Relaxed structures from a DFT study of interstitial H in amorphous Ga-Zn oxide (Ga:Zn = 1:5)

They can include metastable forms and reference structures, such as a clean host or a free molecule. Learned potentials proposed many of the starting structures, and made any amorphous part.

A periodic cell (Ga12HO78Zn60, charge +1), relaxed in r2SCAN:
151
Lattice="12.2873 0 0 0 12.2873 0 0 0 12.2873" pbc="T T T"
Zn 10.188 3.318 0.029
Zn 8.407 0.619 0.109
Zn 11.39 5.857 0.055
O 9.759 7.056 0.318
Zn 11.46 0.64 0.402
O 0.99 6.251 0.413
Zn 2.286 11.974 0.375
O 4.95 10.941 0.522
Zn 3.782 9.567 0.769
O 3.56 1.11 0.918
O 8.794 2.322 0.96
Zn 8.75 5.494 1.065
O 4.165 5.921 1.102
O 12.184 8.844 1.087
O 1.6 3.413 1.229
Zn 2.383 5.16 1.349
Zn 9.211 10.254 1.335
O 7.688 11.503 1.288
O 10.62 11.503 1.435
O 10.625 4.703 1.477
Zn 1.364 7.653 1.658
Zn 5.568 4.63 1.802
Zn 7.137 7.991 1.847
O 7.149 6.008 1.919
Zn 10.641 7.873 1.858
Zn 4.605 12.133 1.987
O 2.929 8.575 2.053
Zn 12.124 10.476 2.131
O 1.58 11.369 2.114
O 11.743 1.544 2.197
Zn 12.112 3.446 2.232
Zn 2.87 2.338 2.264
O 8.915 8.724 2.494
Zn 4.216 7.159 2.692
O 5.553 8.598 2.674
Zn 8.558 2.611 2.903
O 5.877 0.93 2.977
O 4.283 3.491 2.994
Zn 10.4 0.265 3.123
O 2.345 6.164 3.143
Ga 7.306 12.055 3.062
Zn 0.798 0.488 3.257
Zn 2.378 9.995 3.294
O 6.948 3.619 3.387
O 11.1 7.022 3.57
O 3.965 11.12 3.613
O 8.683 0.777 3.666
Zn 10.474 5.144 3.724
Ga 5.585 2.496 3.909
O 0.181 4.429 3.876
Zn 7.027 5.548 3.897
O 11.76 11.377 3.897
O 2.225 1.579 3.969
O 9.979 3.315 4.021
Ga 5.214 9.773 4.041
Zn 0.681 6.364 4.126
Zn 3.507 4.91 4.155
O 6.846 10.659 4.187
O 5.126 6.024 4.255
Zn 9.422 8.016 4.303
O 1.365 8.975 4.555
O 8.636 6.242 4.692
Zn 1.177 3.075 4.848
Zn 3.18 0.157 4.987
Zn 0.361 10.384 5.307
O 4.451 8.829 5.434
Ga 10.368 2.425 5.542
O 5.082 2.092 5.66
O 2.705 4.055 5.702
Zn 4.957 6.989 5.935
Zn 7.7 10.351 5.854
O 9.19 9.091 5.956
O 1.289 12.091 5.987
O 12.147 2.326 6.1
O 0.784 6.556 6.071
Zn 2.273 8.233 6.082
O 10.196 0.604 6.219
O 4.176 11.614 6.495
O 8.831 2.795 6.575
Zn 8.2 6.463 6.56
Ga 11.932 0.244 6.829
Ga 3.876 3.01 6.751
Zn 11.409 6.512 6.792
Zn 5.603 0.54 6.898
O 7.405 12.002 6.921
Zn 2.034 5.38 7.052
O 6.463 6.809 7.139
O 3.315 6.867 7.135
O 11.757 10.596 7.059
Ga 8.665 1.007 7.224
Zn 4.457 9.749 7.205
O 6.511 9.477 7.335
H 6.581 8.478 7.385
Ga 10.271 9.568 7.372
O 9.808 5.774 7.459
Zn 2.438 11.611 7.473
O 2.741 1.827 7.599
O 2.34 9.57 7.58
Zn 0.895 2.49 7.831
Ga 9.124 4.01 7.96
O 11.268 8.12 8.012
O 4.384 4.189 8.053
Zn 5.866 5.352 8.334
O 1.261 4.274 8.532
Zn 0.591 9.264 8.532
O 12.12 0.927 8.59
Zn 7.457 10.523 8.637
O 7.576 4.474 8.71
O 9.398 10.432 8.749
O 5.442 1.102 8.76
O 10.57 3.336 8.79
O 8.517 1.282 9.024
Zn 3.292 7.423 9.005
Zn 3.592 1.222 9.307
Zn 10.388 6.896 9.274
O 4.543 8.918 9.412
O 2.593 11.81 9.396
Zn 3.052 4.121 9.492
Zn 10.456 1.666 9.729
Zn 11.954 4.254 9.729
Ga 6.886 0.8 9.82
O 8.649 7.349 9.883
O 1.572 8.33 9.994
Zn 3.09 10.027 10.045
Zn 0.751 12.147 9.97
O 5.938 6.197 10.241
O 11.99 10.443 10.161
Zn 7.824 5.583 10.268
O 3.102 5.895 10.318
O 7.059 11.279 10.297
O 11.703 6.053 10.399
Ga 10.184 10.886 10.39
Zn 5.886 8.092 10.471
O 3.079 2.565 10.687
Zn 1.334 6.568 10.788
O 10.053 0.333 11.149
O 11.753 3.008 11.271
O 6.663 1.446 11.524
Zn 4.663 5.537 11.546
Ga 8.759 8.166 11.495
O 8.655 4.521 11.635
Zn 0.623 9.372 11.563
O 0.849 0.615 11.746
O 9.506 9.801 11.697
Zn 1.365 2.517 11.772
O 2.371 10.202 11.837
Zn 4.626 2.143 11.952
Zn 7.32 3.205 12.041
O 6.991 8.562 12.046
Zn 6.624 10.607 12.051
O 5.51 3.834 12.286

A periodic cell (Ga12HO78Zn60, charge +1), relaxed in HSE06:
151
Lattice="12.2873 0 0 0 12.2873 0 0 0 12.2873" pbc="T T T"
Zn 10.173 3.326 0.029
O 5.507 3.824 0.016
Zn 11.399 5.868 0.049
Zn 8.399 0.627 0.108
O 9.769 7.06 0.326
Zn 11.462 0.633 0.386
O 0.995 6.26 0.41
Zn 2.286 11.975 0.375
O 4.955 10.928 0.545
Zn 3.768 9.565 0.754
O 3.569 1.102 0.919
O 8.787 2.324 0.965
Zn 8.749 5.505 1.047
O 4.17 5.92 1.109
O 12.192 8.835 1.104
O 1.633 3.41 1.209
Zn 2.381 5.171 1.346
Zn 9.207 10.262 1.323
O 7.69 11.51 1.288
O 10.631 11.494 1.423
O 10.637 4.702 1.471
Zn 1.37 7.648 1.677
Zn 5.566 4.631 1.81
O 7.157 6.005 1.926
Zn 10.643 7.873 1.876
Zn 7.145 7.989 1.852
Zn 4.611 12.132 1.994
O 2.939 8.573 2.053
Zn 12.13 10.479 2.129
O 1.589 11.356 2.113
O 11.748 1.54 2.177
Zn 12.152 3.431 2.184
Zn 2.887 2.335 2.261
O 8.928 8.733 2.491
Zn 4.225 7.162 2.691
O 5.566 8.593 2.683
Zn 8.552 2.605 2.916
O 5.88 0.929 2.993
O 4.283 3.49 3.004
Zn 10.405 0.266 3.098
O 2.323 6.17 3.135
Ga 7.308 12.056 3.063
Zn 0.797 0.482 3.237
Zn 2.392 9.984 3.297
O 6.942 3.62 3.39
O 11.086 6.991 3.579
O 3.971 11.115 3.619
O 8.69 0.767 3.655
Zn 10.526 5.102 3.656
O 0.202 4.39 3.844
Ga 5.586 2.499 3.912
Zn 7.016 5.551 3.903
O 11.759 11.386 3.89
O 2.224 1.567 3.955
O 9.969 3.316 4.037
Ga 5.222 9.771 4.033
Zn 3.498 4.917 4.145
Zn 0.672 6.321 4.142
O 6.847 10.661 4.182
O 5.109 6.028 4.262
Zn 9.396 8.007 4.307
O 1.368 8.998 4.573
O 8.57 6.29 4.734
Zn 1.185 3.053 4.85
Zn 3.174 0.149 4.983
Zn 0.348 10.403 5.303
O 4.46 8.834 5.427
Ga 10.37 2.433 5.55
O 5.094 2.115 5.664
O 2.702 4.056 5.696
Zn 7.7 10.36 5.85
Zn 4.952 6.993 5.944
O 9.204 9.122 5.951
O 1.279 12.103 5.994
O 12.143 2.335 6.104
O 0.769 6.539 6.071
Zn 2.263 8.236 6.091
O 10.198 0.618 6.225
O 4.173 11.629 6.497
O 8.839 2.799 6.582
Zn 8.174 6.469 6.596
Ga 3.877 3.021 6.742
Ga 11.926 0.248 6.834
Zn 11.391 6.538 6.789
Zn 5.602 0.556 6.895
O 7.406 12.013 6.913
Zn 2.027 5.377 7.049
O 3.299 6.871 7.14
O 11.754 10.607 7.062
Ga 8.662 1.014 7.217
O 6.438 6.828 7.17
Zn 4.462 9.764 7.177
O 6.507 9.488 7.342
H 6.565 8.493 7.395
Ga 10.272 9.584 7.372
O 9.803 5.778 7.469
Zn 2.433 11.6 7.465
O 2.747 1.839 7.587
O 2.343 9.568 7.595
Zn 0.901 2.488 7.823
Ga 9.128 4.016 7.959
O 4.38 4.193 8.043
O 11.259 8.131 8.01
Zn 5.862 5.349 8.346
O 1.254 4.268 8.535
Zn 0.585 9.259 8.545
O 12.12 0.928 8.589
Zn 7.467 10.542 8.631
O 7.58 4.481 8.698
O 5.447 1.104 8.758
O 10.554 3.34 8.806
O 9.403 10.431 8.755
O 8.515 1.269 9.015
Zn 3.297 7.423 9.013
Zn 3.592 1.219 9.285
Zn 10.391 6.897 9.273
O 2.588 11.811 9.386
Zn 3.048 4.116 9.479
O 4.541 8.901 9.453
Zn 10.449 1.653 9.71
Zn 11.947 4.243 9.737
Ga 6.885 0.8 9.815
O 8.661 7.34 9.905
O 1.562 8.325 10.003
Zn 3.087 10.029 10.032
Zn 0.751 12.142 9.968
O 11.987 10.443 10.168
Zn 7.824 5.577 10.261
O 3.104 5.882 10.319
O 5.94 6.181 10.259
O 7.046 11.284 10.293
O 11.706 6.046 10.393
Ga 10.185 10.883 10.393
Zn 5.898 8.07 10.481
O 3.089 2.557 10.675
Zn 1.338 6.559 10.784
O 10.05 0.328 11.142
O 11.755 3.012 11.29
O 6.667 1.448 11.512
Ga 8.766 8.166 11.506
O 8.644 4.518 11.638
Zn 4.659 5.519 11.553
Zn 0.628 9.37 11.569
O 0.854 0.612 11.74
O 9.51 9.797 11.692
Zn 1.375 2.508 11.762
O 2.373 10.206 11.827
Zn 4.625 2.141 11.945
O 7.003 8.564 12.049
Zn 6.617 10.611 12.05
Zn 7.313 3.2 12.056

A periodic cell (Ga12O78Zn60), relaxed in r2SCAN:
150
Lattice="12.2873 0 0 0 12.2873 0 0 0 12.2873" pbc="T T T"
Zn 10.187 3.294 0.042
O 5.529 3.794 0.014
Zn 8.352 0.589 0.105
O 9.847 6.987 0.278
Zn 11.407 0.654 0.408
O 1.031 6.251 0.384
Zn 2.202 12.074 0.367
O 4.924 10.952 0.459
Zn 3.683 9.624 0.646
O 3.559 1.12 0.918
O 8.812 2.286 0.926
O 12.168 8.884 1.043
Zn 8.793 5.49 1.086
O 4.185 5.906 1.084
O 1.638 3.432 1.32
Zn 9.209 10.251 1.337
O 7.673 11.489 1.317
Zn 2.391 5.189 1.394
O 10.604 11.52 1.426
O 10.609 4.711 1.553
Zn 1.354 7.701 1.552
Zn 5.6 4.641 1.803
Zn 10.686 7.814 1.812
O 7.179 5.98 1.926
Zn 7.171 7.956 1.877
Zn 4.63 12.124 1.943
O 2.914 8.603 1.975
Zn 12.118 10.488 2.11
O 1.564 11.409 2.113
O 11.736 1.552 2.207
Zn 2.925 2.356 2.289
Zn 12.1 3.459 2.268
O 8.957 8.693 2.453
O 5.542 8.592 2.573
Zn 4.209 7.174 2.653
Zn 8.601 2.619 2.877
O 5.87 0.906 3.004
O 4.332 3.505 3.009
Zn 10.399 0.258 3.142
Ga 7.308 12.032 3.126
O 2.412 6.192 3.175
Zn 0.779 0.506 3.277
Zn 2.376 9.996 3.254
O 6.999 3.607 3.409
O 8.687 0.794 3.626
O 11.168 7.104 3.566
O 3.975 11.104 3.551
Zn 10.479 5.208 3.701
Ga 5.628 2.496 3.918
O 0.201 4.508 3.868
Zn 7.066 5.54 3.922
O 11.749 11.349 3.881
O 2.212 1.606 3.969
O 10.033 3.333 3.975
Ga 5.223 9.746 3.951
Zn 0.728 6.442 4.117
O 6.885 10.545 4.128
Zn 3.59 4.947 4.182
O 5.182 6.069 4.219
Zn 9.461 8.07 4.28
O 8.738 6.24 4.622
O 1.408 8.993 4.568
Zn 1.208 3.167 4.83
Zn 3.189 0.192 4.894
O 4.444 8.808 5.347
Zn 0.357 10.374 5.297
Ga 10.448 2.525 5.522
O 5.076 2.138 5.654
O 2.74 4.096 5.711
Zn 5.067 7.044 5.95
Zn 7.536 10.338 5.949
O 9.105 9.054 5.957
O 1.221 12.11 5.978
O 10.244 0.687 6.131
O 12.19 2.486 6.109
O 0.822 6.585 6.082
Zn 2.343 8.254 6.09
O 4.102 11.695 6.391
O 7.358 12.271 6.35
Zn 8.277 6.487 6.493
O 8.921 2.895 6.567
Ga 11.887 0.202 6.831
Zn 5.596 0.528 6.835
Ga 3.862 3.002 6.752
Zn 11.448 6.501 6.808
Ga 8.609 1.066 7.001
O 6.512 6.428 6.991
Zn 4.492 9.851 7.049
O 11.694 10.574 7.037
Zn 2.066 5.414 7.062
O 3.375 6.882 7.153
Ga 10.197 9.541 7.354
O 6.372 9.687 7.367
Zn 2.429 11.679 7.442
O 9.84 5.76 7.483
O 2.729 1.813 7.605
O 2.411 9.611 7.585
Zn 0.892 2.482 7.817
Ga 9.159 4.027 8.014
O 11.259 8.128 7.975
O 4.396 4.097 8.111
Zn 5.942 5.183 8.326
O 1.264 4.275 8.511
Zn 0.58 9.283 8.483
O 12.06 0.933 8.563
O 5.424 0.909 8.748
O 8.474 1.108 8.834
Zn 7.32 10.167 8.842
O 9.299 10.336 8.751
O 7.612 4.317 8.852
O 10.52 3.314 8.974
Zn 3.464 7.388 9.014
Zn 3.598 1.212 9.312
Zn 10.392 6.939 9.275
O 2.537 11.832 9.376
Zn 3.03 4.114 9.499
Zn 10.296 1.522 9.554
Zn 11.976 4.292 9.711
Ga 6.904 0.664 9.767
O 4.495 8.835 9.781
O 8.645 7.352 9.893
O 1.513 8.413 9.995
Zn 3.004 10.024 10.003
Zn 0.712 12.182 9.977
O 11.924 10.508 10.109
Zn 7.848 5.581 10.288
O 3.096 5.889 10.31
O 5.949 6.122 10.25
O 11.744 6.123 10.332
Ga 10.102 10.875 10.358
O 7.203 11.202 10.399
O 3.083 2.559 10.697
Zn 1.345 6.634 10.746
Zn 5.888 7.98 10.671
O 10.001 0.343 11.108
O 6.685 1.43 11.433
O 11.903 3.521 11.53
Zn 4.649 5.474 11.538
Ga 8.83 8.127 11.527
Zn 0.534 9.424 11.513
O 0.767 0.762 11.716
O 8.672 4.513 11.66
O 9.569 9.768 11.713
Zn 1.385 2.634 11.828
O 2.252 10.327 11.806
Zn 4.64 2.122 11.937
Zn 7.333 3.191 11.955
O 7.074 8.516 12.121
Zn 6.627 10.534 12.125
Zn 11.488 5.642 12.278

A periodic cell (Ga12HO78Zn60, charge -1), relaxed in r2SCAN:
151
Lattice="12.2873 0 0 0 12.2873 0 0 0 12.2873" pbc="T T T"
Zn 10.147 3.275 0.034
Zn 11.449 5.634 0.022
Zn 8.298 0.559 0.128
O 7.139 8.545 0.097
O 9.81 6.97 0.26
Zn 2.303 12.051 0.323
Zn 11.44 0.612 0.407
O 0.998 6.233 0.443
O 4.955 10.925 0.573
Zn 3.738 9.575 0.705
O 3.617 1.131 0.915
O 8.768 2.277 0.921
O 4.181 5.996 1.039
Zn 8.758 5.501 1.098
O 12.258 8.851 1.091
O 1.668 3.425 1.296
Zn 2.431 5.176 1.323
Zn 9.203 10.216 1.359
O 7.686 11.469 1.383
O 10.636 11.466 1.437
O 10.566 4.654 1.54
Zn 5.557 4.685 1.722
Zn 1.351 7.6 1.748
Zn 10.702 7.822 1.743
O 7.138 5.937 1.968
Zn 7.169 7.952 1.968
O 2.932 8.576 2.01
Zn 4.626 12.118 2.01
Zn 12.158 10.466 2.13
O 1.622 11.388 2.061
O 11.769 1.523 2.175
Zn 12.115 3.433 2.213
Zn 2.929 2.337 2.282
O 9.012 8.669 2.527
Zn 4.214 7.165 2.692
O 5.573 8.525 2.822
Zn 8.591 2.56 2.889
O 5.883 0.88 3.042
O 4.348 3.525 2.954
Zn 10.431 0.232 3.134
Zn 0.829 0.482 3.235
O 2.385 6.174 3.154
Ga 7.319 12.002 3.179
Zn 2.41 10.006 3.254
O 11.207 6.966 3.431
O 7.014 3.524 3.493
O 8.722 0.744 3.651
Zn 10.447 5.118 3.668
O 3.989 11.097 3.66
O 0.206 4.41 3.845
Ga 5.593 2.475 3.917
Zn 7.032 5.443 3.946
O 11.816 11.364 3.882
O 2.246 1.575 3.965
O 10.045 3.25 3.972
Ga 5.234 9.746 4.133
Zn 3.541 4.908 4.168
Zn 0.689 6.312 4.161
Zn 9.524 7.876 4.216
O 5.158 5.982 4.339
O 6.885 10.577 4.277
O 1.431 8.999 4.545
O 8.703 6.076 4.623
Zn 1.171 3.065 4.821
Zn 3.183 0.161 5.01
Zn 0.382 10.356 5.331
O 4.899 2.108 5.607
Ga 10.414 2.528 5.566
O 4.529 8.832 5.576
O 2.631 4.118 5.693
Zn 4.978 6.96 6.008
O 1.25 12.124 5.985
O 12.171 2.426 6.133
O 0.652 6.611 6.086
O 9.697 8.141 6.115
Zn 2.275 8.251 6.121
Zn 7.589 10.6 6.084
O 10.186 0.734 6.214
H 9.194 10.545 6.213
O 7.217 0.205 6.392
Zn 8.348 6.616 6.511
O 4.129 11.595 6.533
O 8.901 2.966 6.611
Ga 3.743 3.033 6.724
Zn 11.216 6.944 6.706
Ga 11.87 0.207 6.82
Zn 5.462 0.64 6.925
Zn 1.847 5.419 7.041
O 11.662 10.611 6.983
Ga 8.558 1.156 7.071
O 3.263 6.809 7.109
O 6.529 6.622 7.19
Ga 10.135 9.61 7.304
Zn 4.677 9.826 7.273
Zn 2.37 11.503 7.448
O 2.68 1.828 7.611
O 9.815 5.774 7.631
O 2.1 9.552 7.58
O 6.697 9.572 7.56
Zn 0.841 2.471 7.863
O 4.373 4.084 8.067
Ga 9.174 4.073 8.079
O 11.2 8.267 8.23
Zn 5.959 5.04 8.308
O 1.237 4.263 8.543
O 12.058 0.894 8.587
Zn 0.507 9.258 8.634
O 5.379 0.993 8.828
Zn 6.236 7.857 8.787
O 8.43 1.111 8.905
O 7.596 4.261 8.924
O 9.454 10.439 8.859
O 10.513 3.262 9.004
Zn 3.267 7.386 8.982
Zn 7.558 10.346 9.006
O 4.513 8.924 9.071
Zn 3.524 1.218 9.311
Zn 10.324 6.927 9.319
O 2.57 11.797 9.362
Zn 3.03 4.143 9.495
Zn 10.29 1.469 9.58
Zn 11.935 4.295 9.731
Ga 6.849 0.733 9.845
O 8.525 7.425 9.881
Zn 3.091 9.972 9.936
O 5.909 6.293 10.003
Zn 0.764 12.177 9.976
O 1.638 8.345 10.063
Zn 7.749 5.63 10.311
O 3.08 5.905 10.311
O 12.06 10.482 10.25
O 11.707 6.109 10.381
Ga 10.25 10.837 10.476
O 7.154 11.3 10.543
O 3.056 2.581 10.689
Zn 1.311 6.588 10.818
O 10.043 0.325 11.164
O 6.625 1.491 11.504
O 11.879 3.475 11.544
Zn 4.738 5.764 11.457
Ga 8.719 8.13 11.565
Zn 0.705 9.377 11.61
O 0.825 0.727 11.729
O 8.636 4.559 11.651
Zn 1.369 2.618 11.813
O 9.604 9.718 11.752
O 2.428 10.297 11.754
Zn 4.623 2.221 11.928
Zn 7.314 3.232 11.954
O 5.513 3.934 12.187
Zn 6.621 10.408 12.203

A periodic cell (Ga12HO78Zn60, charge -1), relaxed in HSE06:
151
Lattice="12.2873 0 0 0 12.2873 0 0 0 12.2873" pbc="T T T"
Zn 10.129 3.301 0.029
Zn 11.457 5.64 0.023
Zn 8.29 0.572 0.126
O 7.156 8.557 0.1
O 9.822 6.98 0.267
Zn 2.311 12.046 0.323
Zn 11.445 0.607 0.399
O 1.001 6.241 0.446
O 4.962 10.907 0.605
Zn 3.736 9.564 0.689
O 3.625 1.127 0.917
O 8.758 2.285 0.92
O 4.182 5.996 1.041
Zn 8.758 5.517 1.084
O 12.271 8.85 1.106
O 1.684 3.423 1.289
Zn 2.427 5.183 1.327
Zn 9.198 10.224 1.354
O 7.69 11.48 1.384
O 10.644 11.46 1.43
O 10.566 4.656 1.536
Zn 5.554 4.69 1.723
Zn 1.358 7.598 1.767
Zn 10.708 7.831 1.755
O 7.141 5.941 1.969
Zn 7.176 7.96 1.968
O 2.943 8.574 2.01
Zn 4.628 12.118 2.02
Zn 12.164 10.474 2.129
O 1.632 11.378 2.061
O 11.77 1.525 2.162
Zn 12.127 3.433 2.187
Zn 2.937 2.336 2.281
O 9.025 8.678 2.53
Zn 4.223 7.167 2.689
O 5.585 8.523 2.836
Zn 8.585 2.556 2.897
O 4.347 3.524 2.959
Zn 10.434 0.236 3.113
O 5.884 0.88 3.054
Zn 0.829 0.481 3.213
O 2.364 6.178 3.151
Ga 7.32 12.006 3.179
Zn 2.427 9.996 3.255
O 11.206 6.951 3.434
O 7.006 3.526 3.485
O 8.726 0.737 3.642
Zn 10.45 5.102 3.656
O 3.996 11.094 3.671
O 0.203 4.383 3.835
Ga 5.593 2.479 3.916
Zn 7.029 5.443 3.941
O 11.817 11.376 3.875
O 2.243 1.566 3.959
O 10.032 3.247 3.987
Ga 5.245 9.749 4.133
Zn 3.534 4.913 4.159
Zn 0.675 6.274 4.176
Zn 9.527 7.859 4.216
O 5.147 5.986 4.333
O 6.89 10.583 4.274
O 8.691 6.079 4.63
O 1.438 9.019 4.559
Zn 1.171 3.051 4.824
Zn 3.17 0.148 5.014
Zn 0.37 10.372 5.321
O 4.917 2.136 5.613
Ga 10.412 2.526 5.573
O 4.55 8.842 5.579
O 2.629 4.118 5.685
Zn 4.97 6.967 6.002
O 1.24 12.129 5.996
O 12.163 2.43 6.132
O 0.637 6.6 6.091
O 9.691 8.151 6.118
Zn 2.251 8.253 6.138
Zn 7.584 10.601 6.085
O 10.185 0.739 6.223
H 9.198 10.557 6.226
O 7.214 0.205 6.4
Zn 8.348 6.618 6.514
O 4.125 11.602 6.544
O 8.906 2.96 6.621
Ga 3.747 3.047 6.716
Zn 11.203 6.946 6.71
Ga 11.86 0.198 6.826
Zn 5.458 0.654 6.919
Zn 1.843 5.413 7.035
O 11.654 10.61 6.976
Ga 8.555 1.154 7.067
O 3.251 6.811 7.106
O 6.521 6.622 7.185
Ga 10.137 9.608 7.307
Zn 4.696 9.832 7.27
Zn 2.364 11.485 7.444
O 2.688 1.842 7.596
O 9.81 5.768 7.634
O 2.084 9.545 7.604
O 6.706 9.575 7.577
Zn 0.847 2.465 7.846
O 4.37 4.095 8.055
Ga 9.173 4.07 8.082
O 11.195 8.264 8.23
Zn 5.96 5.043 8.308
O 1.23 4.254 8.542
O 12.056 0.891 8.583
Zn 0.494 9.247 8.659
O 5.383 1.007 8.823
Zn 6.215 7.854 8.774
O 8.426 1.097 8.896
O 7.597 4.265 8.918
O 9.473 10.438 8.867
O 10.496 3.263 9.02
Zn 3.261 7.385 8.981
Zn 7.585 10.36 9.008
O 4.504 8.921 9.065
Zn 3.524 1.216 9.289
Zn 10.332 6.92 9.32
O 2.562 11.802 9.354
Zn 3.026 4.134 9.481
Zn 10.285 1.458 9.563
Zn 11.93 4.281 9.739
Ga 6.845 0.738 9.838
O 8.546 7.42 9.903
Zn 3.073 9.972 9.912
O 5.909 6.297 10.001
Zn 0.761 12.176 9.977
O 1.633 8.335 10.077
Zn 7.748 5.636 10.298
O 3.081 5.894 10.307
O 12.063 10.481 10.263
O 11.713 6.096 10.38
Ga 10.258 10.838 10.484
O 7.131 11.308 10.533
O 3.061 2.574 10.68
Zn 1.316 6.575 10.821
O 10.048 0.324 11.159
O 6.628 1.497 11.491
Zn 4.735 5.756 11.454
O 11.877 3.461 11.553
Ga 8.731 8.134 11.575
Zn 0.718 9.378 11.621
O 0.834 0.718 11.73
O 8.622 4.567 11.651
O 2.442 10.296 11.743
Zn 1.374 2.608 11.814
O 9.604 9.723 11.751
Zn 4.622 2.22 11.921
Zn 7.307 3.234 11.966
O 5.509 3.933 12.195
Zn 6.62 10.42 12.201

A periodic cell (Ga12HO78Zn60, charge +1), relaxed in r2SCAN:
151
Lattice="12.2873 0 0 0 12.2873 0 0 0 12.2873" pbc="T T T"
Zn 11.509 5.634 0.03
O 7.18 8.542 0.029
Zn 8.296 0.507 0.07
Zn 10.163 3.268 0.077
O 9.873 6.973 0.284
O 1.051 6.289 0.392
O 4.971 10.974 0.351
Zn 2.238 12.113 0.446
Zn 11.449 0.635 0.495
Zn 3.756 9.659 0.669
O 3.616 1.168 0.945
O 8.791 2.216 0.936
O 4.183 6.04 1.04
Zn 8.815 5.519 1.147
O 12.245 8.87 1.095
O 1.673 3.457 1.308
Zn 2.435 5.207 1.333
Zn 9.211 10.235 1.339
O 7.67 11.473 1.41
O 10.633 11.48 1.469
O 10.607 4.67 1.567
Zn 5.556 4.743 1.74
Zn 1.409 7.677 1.671
Zn 10.713 7.832 1.816
Zn 4.813 12.168 1.82
Zn 7.219 7.957 1.91
O 7.169 5.96 1.973
O 2.986 8.633 1.966
Zn 12.124 3.412 2.24
Zn 12.157 10.464 2.184
O 1.602 11.431 2.165
O 11.801 1.509 2.288
Zn 2.911 2.367 2.318
O 9.018 8.701 2.517
Zn 4.239 7.217 2.67
O 5.624 8.567 2.733
Zn 8.626 2.593 2.888
O 4.373 3.548 2.976
O 5.911 0.874 3.078
O 2.415 6.223 3.149
Zn 10.441 0.212 3.19
Zn 2.474 10.038 3.245
Ga 7.402 12.023 3.213
Zn 0.817 0.441 3.475
O 7.047 3.578 3.508
O 4.117 11.094 3.524
O 11.156 7.054 3.571
O 8.752 0.81 3.727
Zn 10.479 5.163 3.7
O 0.22 4.464 3.808
Ga 5.643 2.51 3.903
Zn 7.045 5.506 3.945
O 11.769 11.277 3.932
O 2.28 1.601 4.013
O 9.992 3.335 4.028
Ga 5.397 9.817 4.008
Zn 0.689 6.353 4.063
Zn 3.576 4.961 4.167
O 5.167 6.087 4.337
Zn 9.439 8.021 4.292
O 7.016 10.631 4.35
O 1.451 8.977 4.462
O 8.707 6.207 4.64
Zn 3.597 0.33 4.731
Zn 1.124 3.12 4.854
Zn 0.493 10.377 5.383
O 4.967 1.976 5.605
Ga 10.31 2.517 5.592
O 2.707 4.065 5.659
O 5.163 9.04 5.692
Zn 5.066 7.069 6.019
O 0.945 12.278 5.995
O 0.725 6.465 6.066
Zn 1.945 8.06 6.081
O 10.104 0.698 6.247
O 12.034 2.734 6.161
O 8.91 8.724 6.157
Zn 7.148 9.903 6.229
O 4.004 11.705 6.403
Zn 8.32 6.628 6.481
O 8.74 2.833 6.622
Ga 3.779 2.939 6.697
Ga 11.663 0.043 6.949
Zn 11.377 6.399 6.867
Zn 3.869 9.811 6.93
O 11.519 10.468 6.942
Zn 5.522 0.418 7.005
Zn 2.063 5.343 7.045
O 3.302 6.936 7.046
O 7.298 11.91 7.008
Ga 8.503 1.007 7.158
O 6.554 6.536 7.197
O 1.912 9.689 7.204
Zn 2.292 12.06 7.324
Ga 10.096 9.425 7.405
O 2.624 1.834 7.621
O 9.758 5.711 7.55
Zn 0.727 2.485 7.804
O 4.296 4.103 8.014
O 11.21 8.055 8.036
Ga 9.081 3.976 8.057
O 6.649 9.361 8.118
Zn 5.908 5.007 8.312
O 1.24 4.27 8.522
Zn 0.483 9.292 8.518
O 11.957 0.896 8.607
O 5.341 1.003 8.847
H 5.238 9.364 8.751
O 9.479 10.47 8.801
O 7.547 4.242 8.937
Zn 6.823 7.641 8.887
O 4.238 9.227 8.877
Zn 7.586 10.788 8.879
O 8.395 1.255 8.984
O 10.493 3.321 8.992
Zn 3.34 7.428 8.956
Zn 10.354 6.854 9.334
O 2.46 11.886 9.268
Zn 3.499 1.273 9.379
Zn 3.001 4.18 9.509
Zn 10.267 1.556 9.656
Zn 11.955 4.303 9.729
Ga 6.804 0.886 9.922
O 8.587 7.295 9.918
O 1.673 8.435 9.903
O 5.941 6.287 10.014
Zn 2.937 10.154 9.997
Zn 0.69 12.228 10.015
O 12.034 10.461 10.156
O 3.118 5.982 10.264
Zn 7.705 5.48 10.42
O 11.771 6.137 10.362
Ga 10.23 10.874 10.454
O 7.345 11.495 10.632
O 3.04 2.64 10.712
Zn 1.351 6.703 10.78
O 10.091 0.339 11.175
O 11.873 3.52 11.546
Zn 4.749 5.808 11.473
O 6.511 1.559 11.589
Ga 8.79 8.112 11.572
Zn 0.606 9.445 11.607
O 8.653 4.515 11.737
O 9.653 9.715 11.724
O 0.802 0.761 11.761
Zn 1.354 2.653 11.837
O 2.321 10.363 11.807
Zn 4.591 2.304 11.968
Zn 7.307 3.218 12.142
Zn 6.679 10.399 12.129
O 5.522 4.004 12.21
